Relaxed structures from a DFT study of these cases:
- the reaction SnCl3* + F* + HCl(g) → SnCl4* + HF(g) at a top Sn atom (originally bonded to 5 O and 1 F) on fluorinated rutile SnO2(110), with 9.3 F per nm²
- the reaction SnCl4* → Sn vacancy + SnCl4(g) at a top Sn atom (originally bonded to 5 O and 1 F) on fluorinated rutile SnO2(110), with 9.3 F per nm²
- the reaction Sn* + 4 F* → Sn vacancy + SnF4(g) at a top Sn atom (originally bonded to 5 O and 1 F) on fluorinated rutile SnO2(110), with 9.3 F per nm²
- the reaction Sn* + 4 F* + 4 HCl(g) → Sn vacancy + SnCl4(g) + 4 HF(g) at a top Sn atom (originally bonded to 5 O and 1 F) on fluorinated rutile SnO2(110), with 9.3 F per nm²
- the reaction SnCl3* + F* + SiCl4(g) → SnCl4* + SiFCl3(g) at a top Sn atom (originally bonded to 5 O and 1 F) on fluorinated rutile SnO2(110), with 9.3 F per nm²
- the reaction Sn* + 4 F* + 4 SiCl4(g) → Sn vacancy + SnCl4(g) + 4 SiFCl3(g) at a top Sn atom (originally bonded to 5 O and 1 F) on fluorinated rutile SnO2(110), with 9.3 F per nm²
- a top Sn atom (originally bonded to 5 O and 1 F) carrying 3 Cl (the surface has 3 F fewer) on fluorinated rutile SnO2(110), with 9.3 F per nm²
- a top Sn atom (originally bonded to 5 O and 1 F) carrying 4 Cl (the surface has 4 F fewer) on fluorinated rutile SnO2(110), with 9.3 F per nm²

They can include metastable forms and reference structures, such as a clean host or a free molecule. Learned potentials proposed many of the starting structures, and made any amorphous part.

A slab (Cl4F20O84Sn48), relaxed in r2SCAN+rVV10 with the first 78 atoms held:
156
Lattice="11.7086 0 0 4.0184 10.9974 0 0 0 35" pbc="T T F"
F 2.622 1.834 6.001
F 5.241 3.667 6.001
F 7.865 5.499 6.001
F 10.487 7.33 6.001
F 13.108 9.16 6
F 4.019 10.996 6
F 7.162 0.92 6.77
F 9.783 2.751 6.77
F 12.404 4.586 6.769
F 3.317 6.419 6.77
F 5.939 8.251 6.77
F 8.559 10.085 6.769
Sn 11.705 0.003 7.896
Sn 2.618 1.837 7.897
Sn 5.239 3.67 7.898
Sn 7.86 5.502 7.898
Sn 10.481 7.336 7.897
Sn 13.102 9.168 7.897
O 9.626 0.187 8.003
O 4.697 1.655 8.011
O 12.247 2.02 8.004
O 7.318 3.487 8.01
O 3.159 3.853 8.006
O 9.939 5.321 8.011
O 5.781 5.686 8.006
O 12.56 7.154 8.012
O 8.402 7.519 8.005
O 3.473 8.987 8.01
O 11.023 9.352 8.005
O 6.094 10.82 8.011
Sn 5.851 0.004 8.1
Sn 8.472 1.837 8.101
Sn 11.093 3.67 8.098
Sn 13.714 5.503 8.1
Sn 4.627 7.336 8.1
Sn 7.248 9.169 8.099
O 7.161 0.921 9.353
O 9.782 2.755 9.352
O 12.402 4.587 9.352
O 3.316 6.42 9.352
O 5.937 8.254 9.352
O 8.558 10.087 9.352
O 11.704 0.006 9.982
O 2.617 1.838 9.983
O 5.239 3.671 9.983
O 7.86 5.503 9.983
O 10.481 7.336 9.983
O 13.102 9.17 9.983
Sn 1.308 0.92 11.277
Sn 3.929 2.753 11.277
Sn 6.55 4.586 11.278
Sn 9.171 6.419 11.278
Sn 11.792 8.252 11.277
Sn 14.413 10.085 11.277
O 9.217 0.772 11.363
Sn 7.162 0.921 11.416
O 5.106 1.071 11.364
O 11.839 2.604 11.364
Sn 9.783 2.753 11.415
O 7.727 2.903 11.363
O 2.751 4.437 11.364
Sn 12.404 4.586 11.414
O 10.348 4.736 11.364
O 5.373 6.27 11.362
Sn 3.317 6.42 11.415
O 12.969 6.569 11.362
O 7.994 8.103 11.363
Sn 5.938 8.252 11.415
O 3.882 8.402 11.363
O 10.614 9.936 11.362
Sn 8.559 10.085 11.415
O 6.503 10.235 11.362
O 11.706 0.004 12.594
O 2.618 1.837 12.595
O 5.239 3.671 12.595
O 7.86 5.504 12.595
O 10.482 7.336 12.595
O 13.102 9.169 12.594
O 7.154 0.922 13.397
O 9.762 2.749 13.448
O 12.396 4.606 13.455
O 3.299 6.435 13.461
O 5.928 8.266 13.456
O 8.576 10.102 13.462
Sn 2.61 1.853 14.634
Sn 7.849 5.512 14.638
Sn 10.479 7.342 14.632
Sn 4.02 10.996 14.629
O 9.666 0.142 14.686
O 4.65 1.7 14.698
O 12.262 1.988 14.674
O 7.293 3.544 14.685
Sn 5.243 3.669 14.656
Sn 11.079 3.667 14.735
O 3.181 3.834 14.692
O 9.913 5.365 14.72
O 5.794 5.662 14.684
O 8.427 7.492 14.685
O 3.437 9.012 14.74
Sn 7.261 9.179 14.749
Sn 13.091 9.184 14.657
O 11.05 9.304 14.686
O 6.079 10.858 14.702
Sn 5.89 0.046 14.781
Sn 8.422 1.807 14.76
Sn 13.709 5.501 14.785
O 12.538 7.193 14.759
Sn 4.625 7.338 14.774
O 7.178 0.907 16.012
O 9.761 2.737 16.01
O 12.381 4.559 16.07
O 3.323 6.408 16.074
O 5.959 8.256 16.063
O 8.616 10.059 16.053
O 11.717 0.027 16.695
O 2.578 1.881 16.704
O 5.252 3.681 16.736
O 7.828 5.552 16.712
O 10.441 7.394 16.734
O 13.039 9.234 16.81
Sn 1.29 0.96 17.954
Sn 3.947 2.728 17.981
Sn 9.651 2.69 18.008
Sn 6.569 4.575 18.015
Sn 9.141 6.422 17.969
O 12.948 6.555 18.023
Sn 11.795 8.183 17.983
O 3.84 8.442 18.03
Sn 14.442 10.157 17.986
O 6.473 10.286 18.034
O 11.759 2.566 18.137
O 2.755 4.383 18.072
O 10.277 4.721 18.088
O 5.402 6.25 18.077
Sn 3.331 6.387 18.141
O 8.039 8.157 18.117
Sn 5.93 8.268 18.14
Sn 8.525 10.189 18.062
Sn 12.37 4.546 18.155
O 4.96 1.08 18.271
O 9.419 0.779 18.418
O 7.8 3.129 18.438
O 10.525 9.691 18.662
F 2.494 1.902 19.32
F 5.18 3.735 19.328
F 7.811 5.722 19.345
F 10.518 7.146 19.336
F 4.194 10.93 19.332
F 3.281 6.454 20.047
Cl 13.17 9.062 19.967
F 12.33 4.593 20.067
F 5.926 8.336 20.052
Sn 10.698 10.192 20.618
Cl 8.306 10.234 20.707
Cl 7.442 1.274 21.108
Cl 10.951 8.684 22.329

A slab (Cl4F20O84Sn48), relaxed in r2SCAN+rVV10 with the first 78 atoms held:
156
Lattice="11.7086 0 0 4.0184 10.9974 0 0 0 35" pbc="T T F"
F 2.622 1.834 6.001
F 5.241 3.667 6.001
F 7.865 5.499 6.001
F 10.487 7.33 6.001
F 13.108 9.16 6
F 4.019 10.996 6
F 7.162 0.92 6.77
F 9.783 2.751 6.77
F 12.404 4.586 6.769
F 3.317 6.419 6.77
F 5.939 8.251 6.77
F 8.559 10.085 6.769
Sn 11.705 0.003 7.896
Sn 2.618 1.837 7.897
Sn 5.239 3.67 7.898
Sn 7.86 5.502 7.898
Sn 10.481 7.336 7.897
Sn 13.102 9.168 7.897
O 9.626 0.187 8.003
O 4.697 1.655 8.011
O 12.247 2.02 8.004
O 7.318 3.487 8.01
O 3.159 3.853 8.006
O 9.939 5.321 8.011
O 5.781 5.686 8.006
O 12.56 7.154 8.012
O 8.402 7.519 8.005
O 3.473 8.987 8.01
O 11.023 9.352 8.005
O 6.094 10.82 8.011
Sn 5.851 0.004 8.1
Sn 8.472 1.837 8.101
Sn 11.093 3.67 8.098
Sn 13.714 5.503 8.1
Sn 4.627 7.336 8.1
Sn 7.248 9.169 8.099
O 7.161 0.921 9.353
O 9.782 2.755 9.352
O 12.402 4.587 9.352
O 3.316 6.42 9.352
O 5.937 8.254 9.352
O 8.558 10.087 9.352
O 11.704 0.006 9.982
O 2.617 1.838 9.983
O 5.239 3.671 9.983
O 7.86 5.503 9.983
O 10.481 7.336 9.983
O 13.102 9.17 9.983
Sn 1.308 0.92 11.277
Sn 3.929 2.753 11.277
Sn 6.55 4.586 11.278
Sn 9.171 6.419 11.278
Sn 11.792 8.252 11.277
Sn 14.413 10.085 11.277
O 9.217 0.772 11.363
Sn 7.162 0.921 11.416
O 5.106 1.071 11.364
O 11.839 2.604 11.364
Sn 9.783 2.753 11.415
O 7.727 2.903 11.363
O 2.751 4.437 11.364
Sn 12.404 4.586 11.414
O 10.348 4.736 11.364
O 5.373 6.27 11.362
Sn 3.317 6.42 11.415
O 12.969 6.569 11.362
O 7.994 8.103 11.363
Sn 5.938 8.252 11.415
O 3.882 8.402 11.363
O 10.614 9.936 11.362
Sn 8.559 10.085 11.415
O 6.503 10.235 11.362
O 11.706 0.004 12.594
O 2.618 1.837 12.595
O 5.239 3.671 12.595
O 7.86 5.504 12.595
O 10.482 7.336 12.595
O 13.102 9.169 12.594
O 7.175 0.928 13.404
O 5.935 8.248 13.435
O 8.599 10.111 13.442
O 9.761 2.737 13.459
O 12.398 4.581 13.461
O 3.298 6.405 13.458
Sn 2.614 1.846 14.642
Sn 7.853 5.512 14.64
Sn 10.489 7.327 14.639
Sn 4.024 10.991 14.639
O 9.677 0.139 14.713
O 4.653 1.698 14.692
O 12.269 1.978 14.71
O 7.289 3.55 14.71
Sn 5.243 3.662 14.664
O 3.178 3.83 14.717
O 9.907 5.354 14.707
O 5.79 5.662 14.696
O 12.547 7.179 14.709
Sn 4.612 7.325 14.728
O 8.429 7.497 14.674
O 3.455 9.002 14.693
Sn 7.277 9.188 14.676
Sn 13.097 9.176 14.659
O 11.049 9.295 14.694
O 6.085 10.85 14.668
Sn 5.905 0.042 14.77
Sn 8.433 1.81 14.808
Sn 11.07 3.653 14.751
Sn 13.703 5.496 14.788
O 7.149 0.916 16.022
O 5.966 8.27 15.985
O 8.558 10.087 16.023
O 9.766 2.754 16.051
O 12.378 4.578 16.07
O 3.333 6.426 16.096
O 2.613 1.82 16.726
O 7.809 5.61 16.721
O 10.471 7.326 16.719
O 13.131 9.124 16.747
O 4.11 10.909 16.717
O 5.212 3.703 16.757
Sn 1.301 0.927 17.981
Sn 3.934 2.723 18.022
Sn 6.579 4.571 18.013
Sn 9.175 6.415 17.972
Sn 5.977 8.277 17.963
Sn 11.771 8.268 18.011
Sn 14.417 10.109 17.998
Sn 8.686 10.175 18.023
O 11.807 2.568 18.07
Sn 9.663 2.657 18.101
O 2.736 4.395 18.111
Sn 12.357 4.556 18.133
O 10.297 4.717 18.127
O 12.931 6.569 18.098
O 5.44 6.303 18.164
Sn 3.312 6.411 18.167
O 8.005 8.133 18.235
O 3.94 8.444 18.159
O 6.535 10.231 18.239
O 9.408 0.73 18.283
O 7.772 3.099 18.321
O 10.531 9.712 18.431
O 4.859 1.064 18.456
F 5.164 3.782 19.334
F 10.519 7.145 19.334
F 13.188 9.059 19.324
F 2.436 1.933 19.352
F 7.867 5.666 19.364
F 4.161 10.938 19.354
F 3.342 6.433 20.079
F 10.018 2.802 20.182
Cl 12.369 4.564 20.614
Sn 10.058 3.975 21.829
Cl 7.815 3.475 22.102
Cl 9.969 6.236 22.29
Cl 11.239 2.696 23.317
